Relaxed structures: P42/mnm Ti2N(210) on F-43m ZnS(110)

3 cells of Ti2N(210) on 5 of ZnS(110), with [001] along [1-11]; the film is strained by +2.5% and −0.6% in the plane and −0.5% along its normal. The learned potential PET-MAD placed the film on the substrate, for up to three pairs of terminations. DFT then relaxed up to 6 Å on each side of the interface, with the rest of the substrate held and the rest of the film rigid, and the same atoms of each slab alone.

The interface (36 N, 50 S, 72 Ti and 50 Zn atoms), relaxed in r2SCAN+rVV10:
208
Lattice="-7.595 5.3705 0 -3.7975 -10.7409 0 0 0 44.8" pbc="T T F"
S -7.597 -6.62 6.988
S -3.799 -6.62 6.988
S -7.597 -1.25 6.988
S -3.799 -1.25 6.988
S -7.597 4.121 6.988
Zn -5.699 -7.673 7.554
Zn -9.497 -2.303 7.554
Zn -5.699 -2.303 7.554
Zn -1.902 -2.303 7.554
Zn -5.699 3.068 7.554
Zn -7.593 -5.374 8.929
Zn -3.796 -5.375 8.929
Zn -7.593 -0.004 8.929
Zn -3.796 -0.004 8.929
Zn -7.593 5.366 8.929
S -5.695 -9.398 9.03
S -9.493 -4.027 9.03
S -5.695 -4.027 9.03
S -1.898 -4.027 9.03
S -5.695 1.343 9.03
Zn -5.695 -8.045 10.936
S -7.594 -6.694 10.887
S -3.796 -6.694 10.887
Zn -9.493 -2.675 10.936
Zn -5.695 -2.675 10.936
Zn -1.898 -2.675 10.936
S -7.594 -1.324 10.887
S -3.796 -1.323 10.887
Zn -5.695 2.696 10.936
S -7.594 4.047 10.887
Zn -7.595 -5.37 12.807
Zn -3.797 -5.37 12.807
S -9.494 -4.028 12.807
S -5.696 -4.028 12.807
S -1.899 -4.028 12.807
Zn -7.595 0 12.807
Zn -3.797 0 12.807
Zn 0 0 12.807
S -5.696 1.343 12.807
S -1.899 1.343 12.807
Zn -5.696 -8.056 14.706
S -7.595 -6.713 14.706
S -3.797 -6.713 14.706
Zn -9.494 -2.685 14.706
Zn -5.696 -2.685 14.706
Zn -1.899 -2.685 14.706
S -7.595 -1.343 14.706
S -3.797 -1.343 14.706
Zn -5.696 2.685 14.706
S -7.595 4.028 14.706
Zn -7.595 -5.37 16.605
Zn -3.797 -5.37 16.605
S -9.494 -4.028 16.605
S -5.696 -4.028 16.605
S -1.899 -4.028 16.605
Zn -7.595 0 16.605
Zn -3.797 0 16.605
Zn 0 0 16.605
S -5.696 1.343 16.605
S -1.899 1.343 16.605
Zn -5.696 -8.056 18.503
S -7.595 -6.713 18.503
S -3.797 -6.713 18.503
Zn -9.494 -2.685 18.503
Zn -5.696 -2.685 18.503
Zn -1.899 -2.685 18.503
S -7.595 -1.343 18.503
S -3.797 -1.343 18.503
Zn -5.696 2.685 18.503
S -7.595 4.028 18.503
Zn -7.642 -5.231 20.242
S -9.56 -4.014 20.33
S -5.715 1.27 20.346
Zn -3.732 -5.294 20.351
S -5.681 -4.038 20.393
S -1.807 -4.016 20.449
Zn -7.587 -0.109 20.449
Zn -3.806 -0.058 20.477
Zn -0.032 -0.043 20.474
S -1.934 1.348 20.487
S -7.711 -6.577 22.067
Zn -5.78 2.767 22.082
Zn -5.725 -7.765 22.156
S -3.711 -6.644 22.218
S -3.783 -1.577 22.297
S -7.558 -1.513 22.328
Zn -9.545 -2.922 22.394
Zn -1.762 -2.715 22.401
Zn -5.695 -2.989 22.463
S -7.585 4.142 22.495
S -5.281 1.382 23.889
Zn -8.578 -5.717 24.001
Zn -10.693 -4.234 24.097
Zn -7.122 -0.037 24.065
S -1.703 -4.024 24.444
Zn -4.437 -0.83 24.361
S -6.036 -7.918 24.522
Zn -3.471 -6.619 24.529
S -5.672 -4.263 24.624
S -8.422 -2.759 25.629
Ti -4.328 2.792 25.87
Ti -1.731 1.063 26.004
Ti -6.852 4.673 26.047
Ti -3.603 -3.997 26.07
Ti -6.042 -2.27 26.111
Ti -8.641 -0.429 26.142
N -1.294 -0.9 26.256
N -6.382 2.72 26.298
N -3.754 0.888 26.377
Ti -5.431 -6.554 26.467
Ti -7.849 -4.893 26.481
Ti -5.896 0.66 26.454
Ti -10.551 -3.141 26.578
Ti -8.439 2.497 26.652
Ti -3.324 -1.096 26.792
N -2.007 -4.483 27.38
N -4.52 -2.716 27.381
N -7.015 -0.863 27.386
Ti -3.127 -6.052 28.117
Ti -8.158 -2.504 28.104
Ti -5.612 -4.277 28.212
Ti -0.979 -0.467 28.305
Ti -3.55 1.34 28.309
Ti -6.086 3.102 28.281
N -5.163 -6.3 28.485
N -7.681 -4.51 28.483
N -10.223 -2.728 28.509
Ti -2.965 -3.203 28.696
Ti -5.499 -1.381 28.691
Ti -8.002 0.398 28.685
Ti -4.702 -8.297 28.817
Ti -7.209 -6.532 28.81
Ti -9.716 -4.751 28.849
N -1.98 0.841 29.594
N -4.53 2.635 29.598
N -7.048 4.421 29.602
Ti -3.119 -0.745 30.265
Ti -5.651 1.049 30.306
Ti -8.182 2.834 30.282
Ti -4.828 -5.835 30.467
Ti -7.355 -4.043 30.463
Ti -9.876 -2.247 30.457
N -2.637 -2.743 30.68
N -5.166 -0.957 30.684
N -7.705 0.834 30.686
Ti -4.252 -10.402 30.906
Ti -6.772 -8.611 30.894
Ti -9.309 -6.824 30.896
Ti -2.149 -4.738 31.138
Ti -4.681 -2.948 31.138
Ti -7.212 -1.158 31.138
N -3.277 -6.336 31.786
N -5.809 -4.546 31.786
N -8.34 -2.756 31.786
Ti -4.403 -7.936 32.431
Ti -6.935 -6.146 32.431
Ti -9.466 -4.356 32.431
Ti -2.267 -2.222 32.639
Ti -4.798 -0.431 32.639
Ti -7.33 1.359 32.639
N -3.907 -9.918 32.883
N -6.439 -8.128 32.883
N -8.971 -6.337 32.883
Ti -4.251 -5.028 33.11
Ti -6.782 -3.238 33.11
Ti -9.314 -1.448 33.11
Ti -2.157 0.615 33.263
Ti -4.689 2.405 33.263
Ti -7.22 4.195 33.263
N -3.28 -0.973 33.934
N -5.812 0.818 33.934
N -8.343 2.608 33.934
Ti -1.862 -4.335 34.724
Ti -4.394 -2.545 34.724
Ti -6.925 -0.755 34.724
Ti -3.604 -9.486 34.852
Ti -6.135 -7.696 34.852
Ti -8.667 -5.906 34.852
N -3.925 -4.57 35.116
N -6.457 -2.78 35.116
N -8.988 -0.99 35.116
Ti -1.707 -1.433 35.23
Ti -4.238 0.357 35.23
Ti -6.77 2.147 35.23
Ti -3.483 -6.633 35.351
Ti -6.015 -4.842 35.351
Ti -8.547 -3.052 35.351
N -4.578 -8.178 36.212
N -7.109 -6.388 36.212
N -9.641 -4.598 36.212
Ti -1.928 0.94 36.828
Ti -4.46 2.73 36.828
Ti -6.991 4.52 36.828
Ti -3.802 -4.398 37.179
Ti -6.333 -2.608 37.179
Ti -8.865 -0.818 37.179
N -1.464 -1.09 37.32
N -3.996 0.7 37.32
N -6.528 2.49 37.32
Ti -5.541 -6.854 37.381
Ti -8.073 -5.064 37.381
Ti -10.605 -3.274 37.381
Ti -3.475 -1.248 37.429
Ti -6.007 0.542 37.429
Ti -8.538 2.332 37.429
N -2.017 -4.562 37.849
N -4.549 -2.772 37.849
N -7.081 -0.982 37.849

The strained slab of P42/mnm Ti2N(210) alone (36 N and 72 Ti atoms), relaxed in r2SCAN+rVV10:
108
Lattice="-7.595 5.3705 0 -3.7975 -10.7409 0 0 0 25.6" pbc="T T F"
Ti -1.772 1.155 6.894
Ti -4.303 2.945 6.894
Ti -6.835 4.736 6.894
Ti -3.549 -4.041 6.984
Ti -6.081 -2.251 6.984
N -1.27 -0.822 6.988
Ti -8.613 -0.461 6.984
N -3.802 0.969 6.988
N -6.334 2.759 6.988
Ti -5.38 -6.63 7.331
Ti -7.911 -4.84 7.331
Ti -10.443 -3.05 7.331
Ti -3.344 -1.068 7.434
Ti -5.876 0.722 7.434
Ti -8.407 2.513 7.434
N -1.966 -4.489 8.135
N -4.498 -2.699 8.135
N -7.03 -0.909 8.135
Ti -3.095 -6.084 8.931
Ti -5.627 -4.294 8.93
Ti -8.158 -2.504 8.931
Ti -1.048 -0.504 9.082
Ti -3.579 1.286 9.082
Ti -6.111 3.076 9.082
N -5.166 -6.329 9.294
N -7.698 -4.539 9.294
N -10.229 -2.749 9.294
Ti -2.954 -3.199 9.489
Ti -5.485 -1.409 9.489
Ti -8.017 0.381 9.489
Ti -4.689 -8.341 9.616
Ti -7.221 -6.551 9.616
Ti -9.753 -4.761 9.616
N -2.007 0.823 10.396
N -4.538 2.613 10.396
N -7.07 4.403 10.396
Ti -3.127 -0.759 11.088
Ti -5.659 1.031 11.088
Ti -8.191 2.821 11.088
Ti -4.833 -5.856 11.26
Ti -7.364 -4.066 11.261
Ti -9.896 -2.275 11.26
N -2.648 -2.765 11.481
N -5.18 -0.975 11.481
N -7.711 0.815 11.481
Ti -0.461 0.322 11.695
Ti -2.993 2.112 11.695
Ti -5.525 3.902 11.695
Ti -2.156 -4.754 11.933
Ti -4.688 -2.964 11.933
Ti -7.22 -1.173 11.933
N -3.284 -6.352 12.581
N -5.816 -4.562 12.581
N -8.347 -2.772 12.581
Ti -4.41 -7.952 13.226
Ti -6.942 -6.162 13.226
Ti -9.473 -4.372 13.226
Ti -2.274 -2.238 13.434
Ti -4.806 -0.447 13.434
Ti -7.337 1.343 13.434
N -3.915 -9.934 13.678
N -6.446 -8.144 13.678
N -8.978 -6.353 13.678
Ti -4.258 -5.044 13.905
Ti -6.79 -3.254 13.905
Ti -9.321 -1.464 13.905
Ti -2.164 0.599 14.058
Ti -4.696 2.389 14.058
Ti -7.227 4.179 14.058
N -3.287 -0.988 14.729
N -5.819 0.802 14.729
N -8.35 2.592 14.729
Ti -1.869 -4.351 15.519
Ti -4.401 -2.561 15.519
Ti -6.932 -0.771 15.519
Ti -3.611 -9.502 15.647
Ti -6.142 -7.712 15.647
Ti -8.674 -5.922 15.647
N -3.932 -4.586 15.911
N -6.464 -2.796 15.911
N -8.995 -1.006 15.911
Ti -1.714 -1.449 16.025
Ti -4.245 0.341 16.025
Ti -6.777 2.131 16.025
Ti -3.49 -6.649 16.146
Ti -6.022 -4.858 16.146
Ti -8.554 -3.068 16.146
N -4.585 -8.194 17.007
N -7.117 -6.404 17.007
N -9.648 -4.614 17.007
Ti -1.935 0.924 17.623
Ti -4.467 2.714 17.623
Ti -6.998 4.504 17.623
Ti -3.809 -4.414 17.974
Ti -6.34 -2.624 17.974
Ti -8.872 -0.834 17.974
N -1.472 -1.106 18.115
N -4.003 0.684 18.115
N -6.535 2.474 18.115
Ti -5.548 -6.87 18.176
Ti -8.08 -5.08 18.176
Ti -10.612 -3.29 18.176
Ti -3.482 -1.264 18.224
Ti -6.014 0.526 18.224
Ti -8.546 2.316 18.224
N -2.024 -4.578 18.644
N -4.556 -2.788 18.644
N -7.088 -0.998 18.644

The interface (36 N, 50 S, 72 Ti and 50 Zn atoms), relaxed in r2SCAN+rVV10:
208
Lattice="-7.595 5.3705 0 -3.7975 -10.7409 0 0 0 44.8" pbc="T T F"
S -7.597 -6.62 7.099
S -3.799 -6.62 7.099
S -7.597 -1.25 7.099
S -3.799 -1.25 7.099
S -7.597 4.121 7.099
Zn -5.699 -7.673 7.664
Zn -9.497 -2.303 7.664
Zn -5.699 -2.303 7.664
Zn -1.902 -2.303 7.664
Zn -5.699 3.068 7.664
Zn -7.593 -5.374 9.04
Zn -3.796 -5.375 9.04
Zn -7.593 -0.004 9.04
Zn -3.796 -0.004 9.04
Zn -7.593 5.366 9.04
S -5.695 -9.398 9.141
S -9.493 -4.027 9.141
S -5.695 -4.027 9.141
S -1.898 -4.027 9.141
S -5.695 1.343 9.141
Zn -5.695 -8.045 11.047
S -7.594 -6.694 10.998
S -3.796 -6.694 10.998
Zn -9.493 -2.675 11.047
Zn -5.695 -2.675 11.047
Zn -1.898 -2.675 11.047
S -7.594 -1.324 10.998
S -3.796 -1.323 10.998
Zn -5.695 2.696 11.047
S -7.594 4.047 10.998
Zn -7.595 -5.37 12.918
Zn -3.797 -5.37 12.918
S -9.494 -4.028 12.918
S -5.696 -4.028 12.918
S -1.899 -4.028 12.918
Zn -7.595 0 12.918
Zn -3.797 0 12.918
Zn 0 0 12.918
S -5.696 1.343 12.918
S -1.899 1.343 12.918
Zn -5.696 -8.056 14.817
S -7.595 -6.713 14.817
S -3.797 -6.713 14.817
Zn -9.494 -2.685 14.817
Zn -5.696 -2.685 14.817
Zn -1.899 -2.685 14.817
S -7.595 -1.343 14.817
S -3.797 -1.343 14.817
Zn -5.696 2.685 14.817
S -7.595 4.028 14.817
Zn -7.595 -5.37 16.715
Zn -3.797 -5.37 16.715
S -9.494 -4.028 16.715
S -5.696 -4.028 16.715
S -1.899 -4.028 16.715
Zn -7.595 0 16.715
Zn -3.797 0 16.715
Zn 0 0 16.715
S -5.696 1.343 16.715
S -1.899 1.343 16.715
Zn -5.696 -8.056 18.614
S -7.595 -6.713 18.614
S -3.797 -6.713 18.614
Zn -9.494 -2.685 18.614
Zn -5.696 -2.685 18.614
Zn -1.899 -2.685 18.614
S -7.595 -1.343 18.614
S -3.797 -1.343 18.614
Zn -5.696 2.685 18.614
S -7.595 4.028 18.614
Zn -3.824 -5.314 20.435
S -5.664 -9.407 20.501
Zn -7.627 -5.419 20.541
S -9.501 -4.057 20.462
S -1.893 -4.053 20.496
S -5.74 -4.039 20.486
Zn -7.555 0.029 20.503
Zn -3.776 0.027 20.488
S -5.67 1.367 20.585
Zn -7.588 5.313 20.586
S -3.817 -6.672 22.29
Zn -5.657 -2.665 22.342
Zn -9.493 -2.596 22.261
S -3.745 -1.355 22.333
Zn -5.704 -8.037 22.369
Zn -1.879 -2.784 22.422
S -7.581 -1.315 22.424
S -7.63 -6.753 22.47
S -7.593 3.907 22.466
Zn -5.704 2.578 22.619
S -9.807 -4.136 23.914
Zn -3.744 -5.369 24.135
Zn -7.718 -5.07 24.085
S -5.628 -9.405 24.222
S -5.7 -3.927 24.269
Zn -3.555 -0.333 24.399
S -1.96 -3.872 24.511
Zn -0.7 -0.753 24.605
Zn -7.083 -0.992 24.667
S -5.745 1.336 24.734
N -3.636 -6.48 25.797
Ti -4.697 -8.043 26.206
Ti -9.661 -4.498 26.192
Ti -2.583 -2.347 26.422
Ti -7.725 1.264 26.392
Ti -7.275 -6.242 26.492
Ti -5.124 -0.521 26.504
Ti -6.737 -2.943 26.645
N -4.049 -9.909 26.69
N -6.701 -8.15 26.655
N -9.28 -6.423 26.657
N -8.67 -2.987 26.825
Ti -9.537 -1.28 26.807
Ti -2.403 0.549 26.825
Ti -4.335 -4.972 26.894
N -6.197 -4.791 26.973
Ti -4.991 2.353 27.026
Ti -7.464 4.181 27.141
N -1.044 -2.815 27.679
N -3.521 -0.979 27.696
N -6.113 0.787 27.708
Ti -2.11 -4.363 28.535
Ti -4.599 -2.523 28.561
Ti -7.166 -0.734 28.573
Ti -3.869 -9.501 28.656
Ti -6.417 -7.773 28.662
Ti -8.959 -6.056 28.733
N -6.676 -2.767 28.777
N -9.229 -1.027 28.837
N -4.175 -4.585 28.874
Ti -6.254 -4.817 29.041
Ti -8.745 -3.061 28.988
Ti -1.994 -1.484 29.037
Ti -4.495 0.315 29.044
Ti -7.069 2.069 29.048
Ti -3.683 -6.621 29.257
N -4.828 -8.202 29.948
N -7.348 -6.418 29.948
N -9.876 -4.606 29.92
Ti -2.151 0.95 30.649
Ti -4.688 2.726 30.65
Ti -7.222 4.528 30.623
Ti -3.851 -4.137 30.824
Ti -6.386 -2.35 30.81
Ti -8.91 -0.564 30.811
N -1.671 -1.059 31.03
N -4.205 0.73 31.037
N -6.74 2.525 31.032
Ti -3.312 -8.752 31.273
Ti -5.844 -6.961 31.273
Ti -8.376 -5.171 31.273
Ti -1.174 -3.037 31.48
Ti -3.706 -1.247 31.48
Ti -6.238 0.543 31.48
N -2.302 -4.635 32.129
N -4.834 -2.845 32.129
N -7.365 -1.055 32.129
Ti -3.428 -6.236 32.773
Ti -5.96 -4.446 32.773
Ti -8.491 -2.655 32.773
Ti -1.292 -0.521 32.982
Ti -3.824 1.269 32.982
Ti -6.355 3.059 32.982
N -2.928 -8.212 33.218
N -5.46 -6.422 33.218
N -7.992 -4.632 33.218
Ti -3.28 -3.334 33.437
Ti -5.812 -1.544 33.437
Ti -8.343 0.247 33.437
Ti -4.976 -8.422 33.613
Ti -7.508 -6.632 33.613
Ti -10.04 -4.842 33.613
N -2.304 0.729 34.277
N -4.836 2.519 34.277
N -7.368 4.309 34.277
Ti -3.417 -0.844 35.098
Ti -5.948 0.946 35.098
Ti -8.48 2.736 35.098
Ti -5.162 -5.999 35.209
Ti -7.693 -4.209 35.209
Ti -10.225 -2.419 35.209
N -2.947 -2.867 35.401
N -5.479 -1.077 35.401
N -8.011 0.713 35.401
Ti -0.728 0.273 35.569
Ti -3.259 2.063 35.569
Ti -5.791 3.853 35.569
Ti -2.49 -4.907 35.72
Ti -5.022 -3.117 35.72
Ti -7.553 -1.327 35.72
N -3.596 -6.471 36.572
N -6.128 -4.681 36.572
N -8.659 -2.891 36.572
Ti -4.764 -8.122 37.187
Ti -7.296 -6.332 37.187
Ti -9.828 -4.542 37.187
Ti -2.804 -2.665 37.416
Ti -5.336 -0.875 37.416
Ti -7.868 0.915 37.416
N -4.324 -10.182 37.663
N -6.856 -8.392 37.663
N -9.387 -6.602 37.663
Ti -4.541 -5.122 37.734
Ti -7.073 -3.332 37.734
Ti -9.604 -1.542 37.734
Ti -2.549 0.38 37.737
Ti -5.081 2.17 37.737
Ti -7.613 3.96 37.737

The strained slab of P42/mnm Ti2N(210) alone (36 N and 72 Ti atoms), relaxed in r2SCAN+rVV10:
108
Lattice="-7.595 5.3705 0 -3.7975 -10.7409 0 0 0 25.6" pbc="T T F"
N -3.555 -6.431 7.07
N -6.088 -4.64 7.07
N -8.618 -2.851 7.07
Ti -4.631 -7.953 7.405
Ti -7.162 -6.161 7.408
Ti -9.692 -4.372 7.408
N -4.113 -9.905 7.512
N -6.644 -8.116 7.512
N -9.177 -6.326 7.511
Ti -2.576 -2.362 7.54
Ti -5.11 -0.574 7.539
Ti -7.641 1.219 7.54
Ti -4.315 -4.824 7.733
Ti -6.846 -3.031 7.737
Ti -9.38 -1.241 7.733
Ti -2.384 0.595 7.997
Ti -4.915 2.386 7.995
Ti -7.446 4.176 7.995
N -3.519 -1.009 8.698
N -6.051 0.781 8.697
N -8.582 2.572 8.699
Ti -2.091 -4.359 9.539
Ti -4.622 -2.569 9.539
Ti -7.155 -0.778 9.54
Ti -3.885 -9.581 9.638
Ti -6.415 -7.791 9.638
Ti -8.947 -6.001 9.638
N -4.179 -4.63 9.78
N -6.712 -2.84 9.781
N -9.243 -1.049 9.78
Ti -1.965 -1.497 10.043
Ti -4.497 0.293 10.042
Ti -7.028 2.083 10.042
Ti -3.706 -6.645 10.174
Ti -6.236 -4.856 10.174
Ti -8.77 -3.064 10.174
N -4.827 -8.231 10.936
N -7.359 -6.44 10.936
N -9.89 -4.651 10.936
Ti -2.148 0.93 11.63
Ti -4.68 2.721 11.63
Ti -7.211 4.511 11.631
Ti -3.857 -4.171 11.79
Ti -6.388 -2.381 11.79
Ti -8.92 -0.59 11.79
N -1.669 -1.075 12.028
N -4.2 0.715 12.028
N -6.732 2.505 12.028
Ti -3.308 -8.769 12.262
Ti -5.84 -6.979 12.262
Ti -8.372 -5.189 12.262
Ti -1.17 -3.055 12.469
Ti -3.702 -1.264 12.469
Ti -6.234 0.526 12.469
N -2.298 -4.653 13.118
N -4.83 -2.863 13.118
N -7.361 -1.072 13.118
Ti -3.424 -6.253 13.762
Ti -5.956 -4.463 13.762
Ti -8.487 -2.673 13.762
Ti -1.288 -0.538 13.97
Ti -3.82 1.252 13.97
Ti -6.351 3.042 13.97
N -2.924 -8.23 14.207
N -5.456 -6.44 14.207
N -7.987 -4.65 14.207
Ti -3.276 -3.351 14.426
Ti -5.808 -1.561 14.426
Ti -8.339 0.229 14.426
Ti -4.973 -8.439 14.602
Ti -7.504 -6.649 14.602
Ti -10.036 -4.859 14.602
N -2.3 0.711 15.266
N -4.832 2.502 15.266
N -7.364 4.292 15.266
Ti -3.413 -0.862 16.087
Ti -5.944 0.928 16.087
Ti -8.476 2.718 16.087
Ti -5.158 -6.017 16.198
Ti -7.689 -4.226 16.198
Ti -10.221 -2.436 16.198
N -2.943 -2.884 16.389
N -5.475 -1.094 16.389
N -8.007 0.696 16.389
Ti -0.724 0.255 16.558
Ti -3.255 2.046 16.558
Ti -5.787 3.836 16.558
Ti -2.486 -4.925 16.709
Ti -5.018 -3.134 16.709
Ti -7.549 -1.344 16.709
N -3.592 -6.488 17.561
N -6.124 -4.698 17.561
N -8.655 -2.908 17.561
Ti -4.76 -8.139 18.176
Ti -7.292 -6.349 18.176
Ti -9.824 -4.559 18.176
Ti -2.8 -2.683 18.405
Ti -5.332 -0.893 18.405
Ti -7.864 0.897 18.405
N -4.32 -10.2 18.652
N -6.852 -8.41 18.652
N -9.383 -6.62 18.652
Ti -4.537 -5.14 18.723
Ti -7.069 -3.35 18.723
Ti -9.6 -1.559 18.723
Ti -2.546 0.363 18.726
Ti -5.077 2.153 18.726
Ti -7.609 3.943 18.726
